Relaxed structures: P63/mmc InSe(0001) on I4/mcm TlInSe2(100)

4 cells of InSe(0001) on 1 of TlInSe2(100), with [1-100] along [001]; the film is strained by +0.2% and −1.5% in the plane and +0.4% along its normal. The learned potential PET-MAD placed the film on the substrate, for up to three pairs of terminations. DFT then relaxed up to 6 Å on each side of the interface, with the rest of the substrate held and the rest of the film rigid, and the same atoms of each slab alone.

The interface (36 In, 48 Se and 12 Tl atoms), relaxed in r2SCAN+rVV10:
96
Lattice="6.8662 0 0 0 8.0701 0 0 0 61.44" pbc="T T F"
Se 6.859 1.442 6.688
Se 3.423 6.632 6.686
In 1.712 0.009 7.986
In 5.144 8.065 7.982
Tl 5.144 4.011 8.17
Tl 1.711 4.059 8.172
Se 3.433 1.412 9.425
Se 6.864 6.66 9.423
Se 0 2.636 10.694
Se 3.433 5.432 10.693
Tl 1.716 0 12.087
Tl 5.15 0 12.087
In 1.716 4.035 12.087
In 5.15 4.035 12.087
Se 3.433 2.634 13.488
Se 0 5.436 13.488
Se 0 1.401 14.72
Se 3.433 6.669 14.72
In 1.716 0 16.122
In 5.15 0 16.122
Tl 1.716 4.035 16.122
Tl 5.15 4.035 16.122
Se 3.433 1.401 17.523
Se 0 6.669 17.523
Se 0 2.634 18.756
Se 3.433 5.436 18.756
Tl 1.716 0 20.157
Tl 5.15 0 20.157
In 1.716 4.035 20.157
In 5.15 4.035 20.157
Se 3.433 2.634 21.558
Se 0 5.436 21.558
Se 0 1.401 22.791
Se 3.433 6.669 22.791
In 1.716 0 24.192
In 5.15 0 24.192
Tl 1.716 4.035 24.192
Tl 5.15 4.035 24.192
Se 3.43 1.387 25.596
Se 6.862 6.682 25.599
Se 0.062 2.599 26.832
Se 3.497 5.476 26.828
Tl 1.907 0.226 28.187
In 5.181 3.982 28.234
In 1.748 4.099 28.229
Tl 5.341 7.854 28.195
Se 3.431 2.639 29.566
Se 0 5.443 29.561
Se 2.122 0.986 32.415
Se 5.587 3.026 32.41
Se 2.154 5.042 32.411
Se 5.556 7.085 32.413
In 4.433 1.027 33.697
In 1.014 3.025 33.688
In 4.448 5.044 33.688
In 1.002 7.044 33.699
In 4.436 1.014 36.486
In 1.007 3.03 36.481
In 4.44 5.048 36.481
In 1.002 7.064 36.486
Se 2.134 1.013 37.762
Se 5.567 3.03 37.762
Se 2.134 5.048 37.762
Se 5.567 7.065 37.762
Se 4.442 1.01 40.9
Se 1.009 3.028 40.9
Se 4.442 5.045 40.9
Se 1.009 7.063 40.9
In 2.137 1.01 42.183
In 5.571 3.028 42.183
In 2.137 5.045 42.183
In 5.571 7.063 42.183
In 2.137 1.016 44.974
In 5.57 3.034 44.974
In 2.137 5.051 44.974
In 5.57 7.069 44.974
Se 4.443 1.017 46.255
Se 1.01 3.034 46.255
Se 4.443 5.052 46.255
Se 1.01 7.069 46.255
Se 2.131 1.014 49.395
Se 5.564 3.032 49.395
Se 2.131 5.049 49.395
Se 5.564 7.067 49.395
In 4.436 1.014 50.676
In 1.003 3.032 50.676
In 4.436 5.049 50.676
In 1.003 7.067 50.676
In 4.442 1.008 53.471
In 1.009 3.025 53.471
In 4.442 5.043 53.471
In 1.009 7.061 53.471
Se 2.139 1.006 54.754
Se 5.572 3.024 54.754
Se 2.139 5.041 54.754
Se 5.572 7.059 54.754

The strained slab of P63/mmc InSe(0001) alone (24 In and 24 Se atoms), relaxed in r2SCAN+rVV10:
48
Lattice="6.8662 0 0 0 8.0701 0 0 0 35.84" pbc="T T F"
Se 2.141 1.009 6.747
Se 5.574 3.025 6.747
Se 2.141 5.042 6.746
Se 5.574 7.061 6.746
In 4.444 1.008 8.031
In 1.011 3.025 8.031
In 4.444 5.043 8.031
In 1.011 7.061 8.03
In 4.438 1.013 10.823
In 1.005 3.03 10.823
In 4.438 5.048 10.824
In 1.005 7.065 10.823
Se 2.134 1.013 12.102
Se 5.567 3.03 12.102
Se 2.134 5.048 12.102
Se 5.567 7.065 12.102
Se 4.442 1.01 15.239
Se 1.009 3.028 15.239
Se 4.442 5.045 15.239
Se 1.009 7.063 15.239
In 2.137 1.01 16.522
In 5.571 3.028 16.522
In 2.137 5.045 16.522
In 5.571 7.063 16.522
In 2.137 1.016 19.313
In 5.57 3.034 19.313
In 2.137 5.051 19.313
In 5.57 7.069 19.313
Se 4.443 1.017 20.594
Se 1.01 3.034 20.594
Se 4.443 5.052 20.594
Se 1.01 7.069 20.594
Se 2.131 1.014 23.735
Se 5.564 3.032 23.735
Se 2.131 5.049 23.735
Se 5.564 7.067 23.735
In 4.436 1.014 25.016
In 1.003 3.032 25.016
In 4.436 5.049 25.016
In 1.003 7.067 25.016
In 4.442 1.008 27.81
In 1.009 3.025 27.81
In 4.442 5.043 27.81
In 1.009 7.061 27.81
Se 2.139 1.006 29.094
Se 5.572 3.024 29.094
Se 2.139 5.041 29.094
Se 5.572 7.059 29.094
